Relaxed structures: Fm-3m SrF2(110) on C2 BaTi2O5(10-1)

3 cells of SrF2(110) on 1 of BaTi2O5(10-1), with [1-10] along [010]; the film is strained by +0.3% and −4.0% in the plane and +1.8% along its normal. The learned potential PET-MAD placed the film on the substrate, for up to three pairs of terminations. DFT then relaxed up to 6 Å on each side of the interface, with the rest of the substrate held and the rest of the film rigid, and the same atoms of each slab alone.

The interface (15 Ba, 54 F, 75 O, 27 Sr and 30 Ti atoms), relaxed in r2SCAN+rVV10:
201
Lattice="3.9172 0 0 0 17.3775 0 0 0 53.76" pbc="T T F"
O 0.073 0.146 6.54
O 2.093 15.557 7.359
O 1.999 10.411 7.461
Ti 3.818 15.978 7.716
Ti 0.028 1.39 7.786
O 1.991 1.862 7.818
O 1.991 7.493 8.013
Ba 1.997 12.821 8.023
Ti 1.998 9.161 8.625
O 3.871 0.004 8.988
O 0.033 3.143 8.966
O 0.096 14.669 9.096
Ba 0.021 6.356 9.183
O 0.037 9.169 9.254
Ti 1.982 3.021 9.465
O 0.049 11.978 9.479
O 2.007 4.58 10.501
O 1.998 10.141 10.623
Ti 0.074 10.519 10.6
Ba 1.938 16.492 10.631
O 1.97 1.849 10.712
O 2.047 13.602 10.742
Ti 3.847 13.428 10.791
O 1.989 7.333 10.895
O 0.035 11.919 12.018
O 0.065 5.65 12.106
Ti 1.854 5.734 12.093
O 0.014 0.026 12.197
Ti 2.014 8.616 12.179
O 0.042 9.119 12.187
O 0.069 14.714 12.273
Ba 3.914 2.747 12.376
O 1.989 7.284 13.384
Ti 0.032 16.192 13.417
O 1.993 10.225 13.546
O 2.002 4.535 13.664
Ba 1.969 13.223 13.664
O 1.993 16.222 13.782
O 1.989 1.785 13.944
Ti 0.032 10.255 13.91
Ba 0.003 6.37 14.996
O 0.051 11.76 15.033
Ti 2.005 0.435 15.139
O 0.022 9.047 15.148
O 0.038 17.337 15.126
Ti 1.871 3.337 15.185
O 0.059 3.386 15.22
O 0.028 14.571 15.271
O 1.987 1.675 16.51
O 1.981 7.199 16.633
O 2.018 12.861 16.561
Ti 3.829 12.91 16.595
Ti 0.046 15.811 16.642
O 2.009 4.486 16.748
O 1.997 16.287 16.655
Ba 1.961 9.876 16.785
O 0.03 14.461 17.837
Ti 1.99 5.991 17.87
O 0.035 0.025 17.999
Ba 0.01 3.023 18.117
O 0.044 11.712 18.117
O 0.035 6.021 18.235
Ti 1.99 0.055 18.363
O 0.03 8.962 18.397
Ba 1.961 13.547 19.448
O 2.009 1.56 19.485
O 1.997 7.136 19.578
Ti 0.046 7.613 19.592
Ti 3.829 10.514 19.638
O 1.981 16.224 19.601
O 1.987 4.371 19.723
O 2.018 10.563 19.673
O 0.059 2.66 21.014
Ti 1.871 2.709 21.048
O 0.028 8.853 20.963
Ti 2.005 5.611 21.094
O 0.038 6.087 21.108
O 0.022 14.377 21.085
O 0.051 11.664 21.201
Ba 0.003 17.053 21.238
O 1.989 4.261 22.29
Ti 0.032 13.168 22.323
O 1.993 7.202 22.452
O 2.002 1.512 22.57
Ba 1.969 10.2 22.57
O 1.993 13.199 22.687
Ti 0.032 7.232 22.816
O 1.989 16.139 22.85
Ba 0.003 3.311 23.866
O 0.053 8.728 23.915
O 0.022 6.016 24.044
O 0.04 14.304 24.018
Ti 2.009 14.776 24.038
Ti 1.864 0.286 24.156
O 0.077 0.412 24.179
O 0.026 11.518 24.187
Ti 3.814 9.951 25.426
O 1.993 16.065 25.366
O 2.026 9.829 25.454
O 1.998 13.254 25.521
O 1.982 4.181 25.563
Ba 1.962 6.861 25.614
Ti 0.062 12.821 25.594
O 2.01 1.467 25.821
O 0.037 11.4 26.746
Ti 1.993 3.033 26.824
O 0.037 14.329 26.833
O 0.064 8.614 26.912
Ba 0.027 17.163 27.156
O 0.028 5.836 27.345
O 0.039 2.938 27.37
Ti 1.998 14.359 27.351
Ti 3.857 7.44 28.34
O 1.993 15.874 28.253
Ba 1.956 10.534 28.375
O 2.028 7.582 28.498
O 1.995 13.026 28.46
O 1.996 4.055 28.629
Ti 0.058 4.58 28.708
F 0.034 0.721 29.844
F 0.057 8.868 29.813
O 0.05 6.023 29.858
Sr 1.993 1.916 30.49
F 0.034 3.434 30.467
F 0.041 11.703 30.462
Sr 1.995 13.568 30.727
F 0.036 14.87 30.826
Sr 1.978 7.472 31.013
F 0.024 7.548 32.418
F 1.993 0.465 32.46
F 1.989 9.362 32.469
F 1.99 3.148 32.587
Sr 0.029 4.69 32.73
Sr 0.032 10.644 32.706
F 1.992 12.152 32.704
Sr 0.035 16.343 32.664
F 1.988 5.891 32.794
F 1.993 14.966 32.817
Sr 1.992 7.657 34.63
F 0.033 0.395 34.698
Sr 1.992 1.85 34.744
F 0.032 3.297 34.727
F 0.033 9.195 34.744
F 0.033 6.121 34.798
F 0.033 12.014 34.758
Sr 1.992 13.482 34.788
F 0.034 14.977 34.767
F 1.992 0.456 36.813
F 1.992 3.287 36.813
Sr 0.033 4.768 36.813
F 1.992 6.249 36.813
F 1.992 9.079 36.813
Sr 0.033 10.56 36.813
F 1.992 12.041 36.813
F 1.992 14.872 36.813
Sr 0.033 16.353 36.813
F 0.033 0.39 38.891
Sr 1.992 1.871 38.891
F 0.033 3.352 38.891
F 0.033 6.183 38.891
Sr 1.992 7.664 38.891
F 0.033 9.145 38.891
F 0.033 11.975 38.891
Sr 1.992 13.456 38.891
F 0.033 14.937 38.891
F 1.992 0.456 40.969
F 1.992 3.287 40.969
Sr 0.033 4.768 40.969
F 1.992 6.249 40.969
F 1.992 9.079 40.969
Sr 0.033 10.56 40.969
F 1.992 12.041 40.969
F 1.992 14.872 40.969
Sr 0.033 16.353 40.969
Sr 1.991 1.871 43.023
Sr 1.991 7.663 43.023
Sr 1.991 13.456 43.023
F 0.033 0.384 43.057
F 0.033 3.356 43.056
F 0.033 6.177 43.057
F 0.033 9.149 43.056
F 0.033 11.969 43.057
F 0.033 14.941 43.056
F 1.992 0.456 45.097
F 1.992 3.286 45.097
F 1.992 6.248 45.097
F 1.992 9.079 45.097
F 1.992 12.041 45.097
F 1.992 14.871 45.097
Sr 0.032 4.768 45.189
Sr 0.032 10.56 45.189
Sr 0.032 16.353 45.189
Sr 1.993 1.87 47.047
Sr 1.993 7.663 47.047
Sr 1.993 13.455 47.047
F 0.035 0.472 47.2
F 0.035 3.267 47.194
F 0.035 6.265 47.2
F 0.035 9.059 47.194
F 0.035 12.057 47.2
F 0.035 14.852 47.194

The strained slab of Fm-3m SrF2(110) alone (54 F and 27 Sr atoms), relaxed in r2SCAN+rVV10:
81
Lattice="3.9172 0 0 0 17.3775 0 0 0 30.24" pbc="T T F"
F 0.035 0.469 6.812
F 0.035 3.263 6.819
F 0.035 6.261 6.813
F 0.035 9.057 6.818
F 0.034 12.054 6.81
F 0.035 14.848 6.819
Sr 1.993 1.866 6.965
Sr 1.993 7.659 6.966
Sr 1.992 13.452 6.964
Sr 0.032 4.764 8.823
Sr 0.032 10.557 8.819
Sr 0.032 16.349 8.822
F 1.992 0.452 8.916
F 1.992 3.283 8.915
F 1.992 6.244 8.916
F 1.992 9.076 8.916
F 1.992 12.037 8.914
F 1.992 14.867 8.915
F 0.033 0.382 10.957
Sr 1.991 1.868 10.989
F 0.033 3.354 10.957
F 0.033 6.174 10.957
Sr 1.991 7.661 10.989
F 0.033 9.146 10.957
F 0.033 11.967 10.957
Sr 1.991 13.453 10.989
F 0.033 14.938 10.957
F 1.992 0.452 13.043
F 1.992 3.283 13.044
Sr 0.033 4.764 13.044
F 1.992 6.245 13.043
F 1.992 9.075 13.044
Sr 0.033 10.557 13.044
F 1.992 12.037 13.043
F 1.992 14.868 13.044
Sr 0.033 16.349 13.044
F 0.033 0.387 15.122
Sr 1.992 1.868 15.122
F 0.033 3.349 15.121
F 0.033 6.179 15.122
Sr 1.992 7.66 15.122
F 0.033 9.141 15.121
F 0.033 11.972 15.122
Sr 1.992 13.453 15.122
F 0.033 14.934 15.121
F 1.992 0.452 17.199
F 1.992 3.283 17.2
Sr 0.033 4.764 17.199
F 1.992 6.245 17.199
F 1.992 9.075 17.2
Sr 0.033 10.557 17.199
F 1.992 12.037 17.199
F 1.992 14.868 17.2
Sr 0.033 16.349 17.199
F 0.033 0.381 19.288
Sr 1.991 1.867 19.254
F 0.033 3.353 19.287
F 0.033 6.173 19.288
Sr 1.991 7.66 19.254
F 0.033 9.145 19.287
F 0.033 11.966 19.288
Sr 1.991 13.452 19.254
F 0.033 14.938 19.287
F 1.992 0.452 21.327
F 1.992 3.283 21.327
F 1.992 6.245 21.327
F 1.992 9.075 21.327
F 1.992 12.037 21.327
F 1.992 14.868 21.327
Sr 0.032 4.764 21.419
Sr 0.032 10.557 21.419
Sr 0.032 16.349 21.419
Sr 1.993 1.867 23.278
Sr 1.993 7.659 23.278
Sr 1.993 13.451 23.278
F 0.035 0.469 23.43
F 0.035 3.263 23.424
F 0.035 6.261 23.43
F 0.035 9.056 23.424
F 0.035 12.054 23.43
F 0.035 14.848 23.424

The interface (15 Ba, 54 F, 75 O, 27 Sr and 30 Ti atoms), relaxed in r2SCAN+rVV10:
201
Lattice="3.9172 0 0 0 17.3775 0 0 0 53.76" pbc="T T F"
O 0.03 3.427 6.941
O 0.038 12.363 6.905
Ti 1.995 12.001 7.155
O 0.03 0.455 7.436
Ba 0.008 5.756 7.591
O 1.989 10.566 7.987
Ti 0.034 2.125 8.07
O 1.995 13.441 8.347
Ba 1.982 16.753 8.609
O 1.991 2.061 8.678
O 1.995 7.57 8.848
Ti 0.035 13.365 8.87
O 1.985 4.86 8.963
Ba 0.012 9.345 9.797
O 0.053 14.831 9.867
O 0.027 12.117 10.023
O 0.035 2.97 10.096
Ti 2.007 3.447 10.125
Ti 1.905 6.406 10.237
O 0.028 0.16 10.347
O 0.045 6.39 10.305
O 1.984 10.168 11.539
O 2.028 15.816 11.52
Ti 0.055 1.494 11.605
O 1.996 1.895 11.636
O 1.99 4.621 11.556
Ti 3.81 16.001 11.572
O 2 7.479 11.844
Ba 1.963 12.906 11.841
O 0.03 0.107 12.816
Ti 1.99 9.014 12.849
O 0.035 3.047 12.978
Ba 0.01 6.046 13.096
O 0.044 14.735 13.096
O 0.035 9.044 13.214
Ti 1.99 3.078 13.342
O 0.03 11.985 13.376
Ba 1.961 16.57 14.428
O 2.009 4.583 14.465
O 1.981 1.869 14.58
O 1.997 10.159 14.558
Ti 0.046 10.636 14.571
Ti 3.829 13.537 14.617
O 1.987 7.394 14.702
O 2.018 13.586 14.652
O 0.028 11.876 15.942
O 0.059 5.683 15.993
Ti 1.871 5.732 16.027
O 0.022 0.022 16.065
Ti 2.005 8.634 16.073
O 0.038 9.11 16.087
Ba 0.003 2.699 16.217
O 0.051 14.687 16.18
O 1.989 7.284 17.269
Ti 0.032 16.192 17.302
O 1.993 10.225 17.431
O 2.002 4.535 17.549
Ba 1.969 13.223 17.549
O 1.993 16.222 17.666
O 1.989 1.785 17.829
Ti 0.032 10.255 17.795
Ba 0.003 6.37 18.88
O 0.051 11.76 18.917
Ti 2.005 0.435 19.024
O 0.022 9.047 19.033
O 0.038 17.337 19.01
Ti 1.871 3.337 19.07
O 0.059 3.386 19.105
O 0.028 14.571 19.155
O 1.987 1.675 20.395
O 2.018 12.861 20.445
O 1.981 7.199 20.517
Ti 3.829 12.91 20.48
Ti 0.046 15.811 20.526
O 1.997 16.287 20.54
O 2.009 4.486 20.633
Ba 1.961 9.876 20.67
O 0.03 14.461 21.721
Ti 1.99 5.991 21.755
O 0.035 0.025 21.884
Ba 0.01 3.023 22.002
O 0.044 11.712 22.002
O 0.035 6.021 22.119
Ti 1.99 0.055 22.248
O 0.03 8.962 22.282
Ba 1.961 13.547 23.333
O 2.009 1.56 23.37
O 1.997 7.136 23.463
Ti 0.046 7.613 23.477
Ti 3.829 10.514 23.523
O 1.981 16.224 23.486
O 1.996 4.358 23.602
O 2.025 10.582 23.55
O 0.058 8.887 24.777
O 0.033 2.678 24.881
Ti 1.819 2.701 24.924
Ti 2.057 5.566 24.983
O 0.089 6.042 25.018
O 0.032 11.695 25.131
O 3.895 14.351 25.086
Ba 3.849 17.034 25.102
O 1.978 4.223 26.206
Ba 2.077 10.128 26.322
O 1.938 1.464 26.355
O 2.086 7.013 26.398
Ti 3.898 13.195 26.357
Ti 0.13 6.988 26.818
O 1.907 13.176 26.828
O 1.836 16.105 26.777
O 0.252 8.658 27.508
Ti 1.73 0.272 27.844
Ba 3.849 3.341 27.933
O 3.842 0.494 27.969
O 3.77 14.427 27.99
Ti 1.911 14.824 28.125
O 0.102 5.972 28.22
O 0.274 11.232 28.236
Ti 0.307 9.649 29.052
F 1.854 1.699 29.302
O 2.399 9.505 29.324
O 1.86 16.326 29.267
F 1.747 4.249 29.808
F 1.483 13.907 29.935
Sr 2.457 6.539 30.075
Sr 2.651 11.943 30.209
F 0.519 7.943 30.34
Sr 3.592 0.269 30.537
F 0.669 10.738 30.773
F 1.538 0.371 31.966
F 3.395 2.179 32.003
F 3.344 5.051 32.033
Sr 1.416 3.447 32.198
F 3.279 13.264 32.178
F 3.35 16.05 32.313
F 2.728 7.629 32.352
Sr 1.367 14.817 32.353
Sr 0.817 9.105 32.533
F 2.756 10.546 32.485
Sr 3.165 0.435 34.205
F 1.23 1.987 34.309
F 1.156 4.734 34.291
Sr 3.075 6.192 34.367
Sr 3.061 12.002 34.41
F 1.141 13.473 34.354
F 1.231 16.283 34.392
F 1.068 7.65 34.462
F 1.049 10.542 34.489
F 3.098 1.831 36.444
Sr 1.14 3.312 36.444
F 3.098 4.793 36.444
F 3.098 7.623 36.444
Sr 1.14 9.105 36.444
F 3.098 10.585 36.444
F 3.098 13.416 36.444
Sr 1.14 14.897 36.444
F 3.098 16.378 36.444
Sr 3.098 0.416 38.522
F 1.14 1.897 38.522
F 1.139 4.727 38.522
Sr 3.098 6.208 38.522
F 1.14 7.689 38.522
F 1.139 10.52 38.522
Sr 3.098 12.001 38.522
F 1.14 13.482 38.522
F 1.139 16.312 38.522
F 3.098 1.831 40.6
Sr 1.14 3.312 40.6
F 3.098 4.793 40.6
F 3.098 7.623 40.6
Sr 1.14 9.105 40.6
F 3.098 10.585 40.6
F 3.098 13.416 40.6
Sr 1.14 14.897 40.6
F 3.098 16.378 40.6
Sr 3.098 0.415 42.654
F 1.14 1.901 42.688
F 1.139 4.721 42.688
Sr 3.098 6.208 42.654
F 1.14 7.693 42.688
F 1.139 10.514 42.688
Sr 3.098 12 42.654
F 1.14 13.486 42.688
F 1.139 16.306 42.688
F 3.099 1.831 44.728
F 3.099 4.793 44.728
F 3.099 7.623 44.728
F 3.099 10.585 44.728
F 3.099 13.416 44.728
F 3.099 16.378 44.728
Sr 1.139 3.312 44.82
Sr 1.139 9.105 44.82
Sr 1.139 14.897 44.82
Sr 3.1 0.414 46.678
Sr 3.1 6.207 46.678
Sr 3.1 11.999 46.678
F 1.142 1.811 46.825
F 1.142 4.809 46.831
F 1.142 7.604 46.825
F 1.142 10.602 46.831
F 1.142 13.396 46.825
F 1.142 16.394 46.831

The interface (15 Ba, 54 F, 75 O, 27 Sr and 30 Ti atoms), relaxed in r2SCAN+rVV10:
201
Lattice="3.9172 0 0 0 17.3775 0 0 0 56" pbc="T T F"
O 0.098 6.058 7.599
O 0.053 0.104 7.871
Ti 1.947 6.056 8.038
O 2.076 15.549 8.732
O 1.993 10.419 8.896
Ti 3.826 16.033 9.014
Ti 0.029 1.427 9.132
O 1.986 1.82 9.114
O 1.99 4.814 9.244
O 1.995 7.51 9.172
Ba 1.979 12.902 9.437
Ti 1.995 9.185 10.032
O 3.883 0.011 10.31
O 0.028 3.038 10.335
O 0.077 14.66 10.507
O 0.035 9.151 10.588
Ti 1.986 3.111 10.702
Ba 0.007 6.177 10.719
O 0.035 11.989 10.838
O 1.995 10.161 11.941
Ba 1.947 16.588 11.945
O 1.975 1.896 11.959
O 2.011 4.546 11.983
Ti 0.054 10.58 12.002
Ti 3.84 13.51 12.11
O 2.032 13.584 12.111
O 1.985 7.373 12.218
O 0.059 5.683 13.449
O 0.028 11.876 13.399
O 0.022 0.022 13.521
Ti 1.871 5.732 13.484
Ti 2.005 8.634 13.53
O 0.038 9.11 13.544
O 0.051 14.687 13.637
Ba 0.003 2.699 13.674
O 1.989 7.284 14.725
Ti 0.032 16.192 14.759
O 1.993 10.225 14.888
O 2.002 4.535 15.005
Ba 1.969 13.223 15.005
O 1.993 16.222 15.123
O 1.989 1.785 15.285
Ti 0.032 10.255 15.252
Ba 0.003 6.37 16.337
O 0.051 11.76 16.374
Ti 2.005 0.435 16.481
Ti 1.871 3.337 16.527
O 0.022 9.047 16.49
O 0.038 17.337 16.467
O 0.059 3.386 16.561
O 0.028 14.571 16.612
O 1.987 1.675 17.852
O 2.018 12.861 17.902
Ti 3.829 12.91 17.937
O 1.981 7.199 17.974
Ti 0.046 15.811 17.983
O 1.997 16.287 17.997
O 2.009 4.486 18.09
Ba 1.961 9.876 18.127
Ti 1.99 5.991 19.212
O 0.03 14.461 19.178
O 0.035 0.025 19.341
Ba 0.01 3.023 19.458
O 0.044 11.712 19.458
O 0.035 6.021 19.576
Ti 1.99 0.055 19.705
O 0.03 8.962 19.738
O 2.009 1.56 20.827
Ba 1.961 13.547 20.79
O 1.997 7.136 20.92
Ti 0.046 7.613 20.934
O 1.981 16.224 20.942
Ti 3.829 10.514 20.98
O 2.018 10.563 21.014
O 1.987 4.371 21.065
O 0.028 8.853 22.305
O 0.059 2.66 22.355
Ti 1.871 2.709 22.39
Ti 2.005 5.611 22.436
O 0.038 6.087 22.449
O 0.022 14.377 22.427
O 0.051 11.664 22.542
Ba 0.003 17.053 22.579
O 1.989 4.261 23.631
Ti 0.032 13.168 23.665
O 1.993 7.202 23.793
O 2.002 1.512 23.911
Ba 1.969 10.2 23.911
O 1.993 13.199 24.029
Ti 0.032 7.232 24.158
O 1.989 16.139 24.191
Ba 0.008 3.352 25.174
O 0.035 8.761 25.175
O 0.036 14.343 25.345
Ti 1.868 0.247 25.449
O 0.028 11.608 25.427
Ti 2.008 14.737 25.373
O 0.078 0.422 25.522
O 0.026 6.071 25.468
O 1.993 9.827 26.733
O 1.991 16.061 26.689
Ti 3.861 9.804 26.799
O 1.992 13.25 26.835
Ti 0.041 12.748 26.852
O 1.989 4.148 26.968
O 2.014 1.415 27.196
Ba 1.966 6.855 27.188
O 0.019 11.367 28.034
Ti 2.001 2.935 28.162
O 0.022 8.635 28.181
O 0.032 14.284 28.177
Ba 0.028 16.985 28.384
O 0.045 2.851 28.716
Ti 1.991 14.252 28.689
O 0.036 5.734 29.18
Ba 1.941 10.389 29.475
O 1.993 15.788 29.583
O 1.988 12.865 29.744
Ti 0.046 4.272 30.042
O 2.006 3.829 30.084
F 0.052 0.235 31.543
F 0.083 8.491 31.545
Sr 2.038 7.072 31.685
F 0.07 11.381 31.699
Sr 2.01 1.529 31.795
F 0.05 3.019 31.812
F 0.073 5.543 31.767
Sr 2.036 13.152 32.013
F 0.074 14.43 32.105
F 2.032 8.566 33.685
Sr 0.072 10.102 33.742
F 2.022 0.144 33.802
F 2.025 5.823 33.803
Sr 0.065 16.007 33.811
F 2.021 2.884 33.88
Sr 0.065 4.325 33.933
F 2.03 11.555 33.903
F 2.026 14.594 34.057
F 0.065 -0.001 35.93
Sr 2.023 1.437 35.949
F 0.067 5.777 35.924
Sr 2.026 7.269 35.906
F 0.068 8.713 35.872
F 0.068 11.516 35.91
Sr 2.026 13.043 35.946
F 0.065 2.936 35.953
F 0.067 14.527 35.975
F 2.025 0.04 38.001
F 2.025 2.871 38.001
Sr 0.066 4.352 38.001
F 2.025 5.833 38.001
F 2.025 8.664 38.001
Sr 0.066 10.145 38.001
F 2.025 11.625 38.001
F 2.025 14.456 38.001
Sr 0.066 15.937 38.001
Sr 2.025 1.456 40.079
F 0.066 2.937 40.079
F 0.066 5.767 40.079
Sr 2.025 7.248 40.079
F 0.066 8.729 40.079
F 0.066 11.56 40.079
Sr 2.025 13.041 40.079
F 0.066 14.522 40.079
F 0.066 17.352 40.079
F 2.025 0.04 42.157
F 2.025 2.871 42.157
Sr 0.066 4.352 42.157
F 2.025 5.833 42.157
F 2.025 8.664 42.157
Sr 0.066 10.145 42.157
F 2.025 11.625 42.157
F 2.025 14.456 42.157
Sr 0.066 15.937 42.157
Sr 2.024 1.455 44.212
F 0.066 2.941 44.245
F 0.066 5.761 44.245
Sr 2.024 7.248 44.212
F 0.066 8.733 44.245
F 0.066 11.554 44.245
Sr 2.024 13.04 44.212
F 0.066 14.526 44.245
F 0.066 17.346 44.245
F 2.025 0.04 46.285
F 2.025 2.871 46.285
F 2.025 5.833 46.285
F 2.025 8.663 46.285
F 2.025 11.625 46.285
F 2.025 14.456 46.285
Sr 0.066 4.352 46.377
Sr 0.066 10.145 46.377
Sr 0.066 15.937 46.377
Sr 2.026 1.454 48.235
Sr 2.026 7.247 48.235
Sr 2.026 13.04 48.235
F 0.068 0.057 48.388
F 0.068 2.851 48.382
F 0.068 5.849 48.388
F 0.068 8.644 48.382
F 0.068 11.642 48.388
F 0.068 14.436 48.382
